Relaxed structures from a DFT study of a stack of amorphous SiO2 between Mo(110) electrodes with 1.8 more O per nm²

They can include metastable forms and reference structures, such as a clean host or a free molecule. Learned potentials proposed many of the starting structures, and made any amorphous part.

A periodic cell (Mo80O88Si42), relaxed in r2SCAN:
210
Lattice="10.3305 0 0 -0.961 10.8722 0 0.6395 -0.0669 28.3016" pbc="T T T"
Mo 0.246 2.49 0.025
Mo 8.004 3.083 0.045
Mo 5.298 3.778 0.04
Mo 2.778 4.284 0.021
Mo 5.08 6.418 0.014
Mo -0.269 7.75 0.012
Mo 8.189 0.427 0.065
Mo 2.963 1.708 0.1
Mo 2.424 7.189 0.054
Mo 7.332 8.517 0.103
Mo 2.083 9.823 0.081
Mo -0.44 10.732 0.059
Mo 7.704 5.801 0.153
Mo 9.37 1.377 2.212
Mo 6.737 2.08 2.205
Mo 4.144 2.728 2.23
Mo 1.452 3.431 2.216
Mo 9.147 4.095 2.24
Mo 6.51 4.785 2.209
Mo 3.866 5.465 2.178
Mo 1.204 6.142 2.23
Mo 8.915 6.809 2.209
Mo 6.22 7.516 2.181
Mo 3.625 8.167 2.209
Mo 0.975 8.88 2.187
Mo 8.678 9.527 2.175
Mo 6.012 10.254 2.187
Mo 3.427 10.859 2.157
Mo 1.689 0.73 2.268
Mo 8.188 0.372 4.428
Mo 5.552 1.038 4.435
Mo 2.897 1.705 4.442
Mo 7.955 3.077 4.442
Mo 2.66 4.433 4.441
Mo 7.7 5.799 4.44
Mo 5.049 6.473 4.433
Mo 2.422 7.159 4.43
Mo -0.223 7.84 4.437
Mo 7.462 8.525 4.418
Mo 4.827 9.189 4.416
Mo 2.18 9.877 4.441
Mo -0.473 10.571 4.441
Mo 0.243 2.426 4.472
Mo 5.303 3.753 4.458
Mo 0.019 5.132 4.474
Mo 4.369 0.021 6.615
Mo 6.272 7.513 6.615
Mo 1 8.868 6.633
Mo 1.677 0.729 6.694
Mo 9.382 1.391 6.724
Mo 6.734 2.061 6.703
Mo 4.084 2.745 6.696
Mo 1.452 3.42 6.683
Mo 9.129 4.117 6.707
Mo 6.497 4.758 6.654
Mo 3.834 5.473 6.669
Mo 1.214 6.131 6.715
Mo 8.889 6.849 6.67
Mo 3.625 8.157 6.673
Mo 8.677 9.556 6.692
Mo 6.035 10.198 6.653
Mo 5.138 6.457 8.747
Mo 5.578 0.991 8.761
Mo 2.957 1.622 8.781
Mo -0.034 5.081 8.817
Mo 7.69 5.91 8.785
Mo -0.254 7.881 8.845
Mo 4.833 9.258 8.762
Mo 2.176 9.891 8.756
Mo 8.238 0.442 8.854
Mo 0.167 2.534 8.936
Mo 7.833 3.078 8.906
Mo 5.224 3.906 8.944
Mo 2.483 7.262 8.933
Mo -0.413 10.392 8.905
Mo 2.59 4.338 8.959
Mo 7.353 8.57 8.955
O 1.845 2.705 10.039
O 9.339 6.28 10.313
O 9.817 0.696 10.383
O 4.1 6.939 10.524
O 6.445 3.202 10.592
Si 1.187 8.758 10.818
Si 4.253 5.33 10.917
O 7.069 8.451 10.881
O 2.677 4.989 11.348
Si 9.79 6.532 11.89
O 0.67 7.614 11.888
O 1.738 9.875 11.884
Si 9.777 0.61 12.028
Si 6.515 3.935 12.051
O 5.27 4.973 12.182
O 8.092 4.45 12.285
O 0.224 5.174 12.429
Si 7.604 8.587 12.386
O 8.361 10.023 12.518
O 0.896 0.846 12.636
O 8.886 1.838 12.572
Si 1.77 4.715 12.663
O 8.575 7.29 12.687
O 4.037 9.917 13.036
O 1.947 3.167 13.074
O 6.704 2.923 13.349
Si 8.349 3.158 13.328
Si 2.446 10.123 13.3
O 6.398 8.67 13.469
Si 1.754 1.686 13.69
O 3.089 0.772 13.842
O 2.385 5.587 13.861
Si 5.123 9.399 14.127
O 1.981 9.052 14.449
O 9.226 3.48 14.648
O 5.489 10.743 14.959
O 0.989 1.916 15.116
O 4.389 8.325 15.094
O 5.349 2.368 15.506
Si 2.387 5.335 15.456
Si 2.856 8.332 15.625
Si 0.102 3.146 15.729
O 3.759 4.551 15.817
O 1.075 4.452 15.899
Si 6.25 1.089 15.974
O 2.353 6.845 16.048
O 7.741 1.577 16.342
Si 4.914 3.622 16.441
O 6.279 4.443 16.847
O 2.778 9.258 16.947
O 9.813 2.701 17.181
O 5.565 0.624 17.37
O 5.24 6.784 17.371
Si 8.697 1.58 17.637
O 0.347 9.806 17.712
O 9.365 0.128 17.844
O 4.307 2.983 17.803
Si 6.401 5.696 17.868
O 7.95 6.159 18.089
Si 1.9 9.99 18.067
O 3.149 0.699 18.256
Si 4.551 1.479 18.321
Si 9.386 10.026 18.652
Si 4.467 6.638 18.829
O 2.902 6.193 18.913
O 8.718 8.566 18.851
O 7.834 1.805 19.016
O 0.189 6.598 19.096
Si 8.922 6.986 19.134
O 5.579 5.495 19.306
O 2.229 9.329 19.483
O 4.705 8.035 19.563
O 5.262 1.542 19.77
Si 1.588 6.272 19.903
Si 6.797 1.119 20.09
O 5.87 10.363 20.12
O 9.823 10.707 20.068
O 8.37 6.698 20.62
O 1.388 4.873 20.694
Si 5.201 9.019 20.729
Si 2.318 8.937 21.034
O 1.96 7.357 21.052
O 7.145 1.643 21.569
O 6.357 8.276 21.574
O 3.821 9.287 21.576
Si -0.203 10.523 21.657
Si 7.4 7.058 21.846
O 1.173 9.698 21.868
Si 1.261 4.342 22.211
O 8.796 9.786 22.223
O 6.575 5.753 22.259
O 10.265 3.405 22.354
O 0.992 1.017 22.486
O 2.516 3.362 22.615
Si 7.424 1.544 23.14
O 8.281 7.463 23.145
O 4.889 4.182 23.239
Si 10.362 2.057 23.271
O 1.238 5.577 23.268
O 8.979 1.235 23.425
Si 5.778 5.464 23.617
Si 8.436 9.003 23.594
O 7.225 2.994 23.788
Si 3.559 3.522 23.838
O 6.485 0.469 23.902
O 4.842 6.687 24.065
O 7.103 9.39 24.438
O 9.76 9.219 24.511
O 3.978 2.237 24.735
O 4.384 9.097 24.727
O 0.498 2.547 24.751
Si 1.759 5.647 24.823
O 2.946 4.553 24.919
O 6.781 5.209 24.889
Si 5.686 10.069 24.899
O 2.449 7.132 25.053
Si 7.23 3.697 25.222
Si 4.04 7.565 25.15
O 0.456 5.08 25.683
O 8.654 3.535 25.985
Si 10.374 3.461 26.061
Si 9.851 9.267 26.1
O 6.079 3 26.158
Si 4.479 2.357 26.311
O 5.722 10.462 26.479
O 4.6 7.398 26.703
O 9.239 7.894 26.749
O 9.084 10.553 26.745
O 1.006 9.365 26.814
O 2.433 5.561 27.223
Mo 5.473 9.08 28.146
Mo 6.163 0.849 28.233
Mo 0.731 5.122 28.278
